Relaxed crystal structures

NiCuAl3 (P3m1), relaxed in PBEsol:
{"group": "P3m1", "cell": {"a": 4.062, "c": 4.877}, "sites": [["Al", "1a", 0, 0, 0], ["Ni", "1b", "1/3", "2/3", 0.1111], ["Al", "1b", "1/3", "2/3", 0.6096], ["Cu", "1c", "2/3", "1/3", 0.8193], ["Al", "1c", "2/3", "1/3", 0.3191]]}

UNiSi3 (Cmmm), relaxed in r2SCAN:
{"group": "Cmmm", "cell": {"a": 3.918, "b": 21.096, "c": 3.963}, "sites": [["U", "4i", 0, 0.1692, 0], ["Ni", "4j", 0, 0.3901, 0.5], ["Si", "4i", 0, 0.4442, 0], ["Si", "4j", 0, 0.0556, 0.5], ["Si", "4j", 0, 0.2818, 0.5]]}

UNiSi3 (Cmmm), no spin, relaxed in r2SCAN:
{"group": "Cmmm", "cell": {"a": 3.888, "b": 20.797, "c": 3.901}, "sites": [["U", "4i", 0, 0.1721, 0], ["Ni", "4j", 0, 0.3888, 0.5], ["Si", "4i", 0, 0.4434, 0], ["Si", "4j", 0, 0.0565, 0.5], ["Si", "4j", 0, 0.2805, 0.5]]}

NiPtAl3 (P3m1), relaxed in r2SCAN:
{"group": "P3m1", "cell": {"a": 4.118, "c": 5.033}, "sites": [["Al", "1a", 0, 0, 0], ["Ni", "1b", "1/3", "2/3", 0.132], ["Al", "1b", "1/3", "2/3", 0.6172], ["Pt", "1c", "2/3", "1/3", 0.8228], ["Al", "1c", "2/3", "1/3", 0.3272]]}

UNiGa3 (I4mm), relaxed in r2SCAN:
{"group": "I4mm", "cell": {"a": 4.154, "c": 10.162}, "sites": [["U", "2a", 0, 0, 0], ["Ni", "2a", 0, 0, 0.6412], ["Ga", "2a", 0, 0, 0.4154], ["Ga", "4b", 0, 0.5, 0.2511]]}

NiPtAl3 (P-3m1), relaxed in r2SCAN:
{"group": "P-3m1", "cell": {"a": 4.114, "c": 10.096}, "sites": [["Al", "1a", 0, 0, 0], ["Al", "1b", 0, 0, 0.5], ["Ni", "2d", "1/3", "2/3", 0.0706], ["Al", "2d", "1/3", "2/3", 0.3103], ["Pt", "2d", "1/3", "2/3", 0.5871], ["Al", "2d", "1/3", "2/3", 0.8352]]}

NiPtAl3 (P21/m), relaxed in r2SCAN:
{"group": "P2_1/m", "cell": {"a": 7.128, "b": 4.112, "c": 5.048, "beta": 89.99}, "sites": [["Al", "2e", 0.2628, 0.25, -0.0026], ["Ni", "2e", 0.5814, 0.25, 0.1493], ["Pt", "2e", 0.9118, 0.25, 0.8381], ["Al", "2e", 0.5727, 0.25, 0.6476], ["Al", "2e", 0.9059, 0.25, 0.3515]]}

NiAuAl3 (P3m1), relaxed in r2SCAN:
{"group": "P3m1", "cell": {"a": 4.171, "c": 5.086}, "sites": [["Al", "1a", 0, 0, 0], ["Ni", "1b", "1/3", "2/3", 0.0911], ["Al", "1b", "1/3", "2/3", 0.5662], ["Au", "1c", "2/3", "1/3", 0.7698], ["Al", "1c", "2/3", "1/3", 0.2774]]}

NiPdAl3 (P-3m1), relaxed in r2SCAN:
{"group": "P-3m1", "cell": {"a": 4.116, "c": 10.048}, "sites": [["Al", "1a", 0, 0, 0], ["Al", "1b", 0, 0, 0.5], ["Ni", "2d", "1/3", "2/3", 0.071], ["Al", "2d", "1/3", "2/3", 0.3111], ["Pd", "2d", "1/3", "2/3", 0.5821], ["Al", "2d", "1/3", "2/3", 0.8343]]}

NiCuAl3 (P21/m), relaxed in r2SCAN:
{"group": "P2_1/m", "cell": {"a": 7.059, "b": 4.069, "c": 4.875, "beta": 90.03}, "sites": [["Al", "2e", 0.2602, 0.25, 0.0023], ["Ni", "2e", 0.5864, 0.25, 0.1487], ["Cu", "2e", 0.9189, 0.25, 0.8538], ["Al", "2e", 0.5725, 0.25, 0.6487], ["Al", "2e", 0.906, 0.25, 0.3557]]}

NiPtAl3 (C2/m), relaxed in r2SCAN:
{"group": "I2/m", "cell": {"a": 7.136, "b": 4.12, "c": 10.056, "beta": 90.03}, "sites": [["Al", "4i", 0.0113, 0, 0.7495], ["Ni", "4i", 0.3342, 0, 0.823], ["Pt", "4i", 0.6655, 0, 0.6675], ["Al", "4i", 0.3264, 0, 0.5799], ["Al", "4i", 0.6621, 0, 0.9325]]}

NiPtAl3 (P-3m1), relaxed in r2SCAN:
{"group": "P-3m1", "cell": {"a": 4.123, "c": 10.038}, "sites": [["Al", "2c", 0, 0, 0.2636], ["Ni", "2d", "1/3", "2/3", 0.3299], ["Pt", "2d", "1/3", "2/3", 0.8244], ["Al", "2d", "1/3", "2/3", 0.0764], ["Al", "2d", "1/3", "2/3", 0.5688]]}
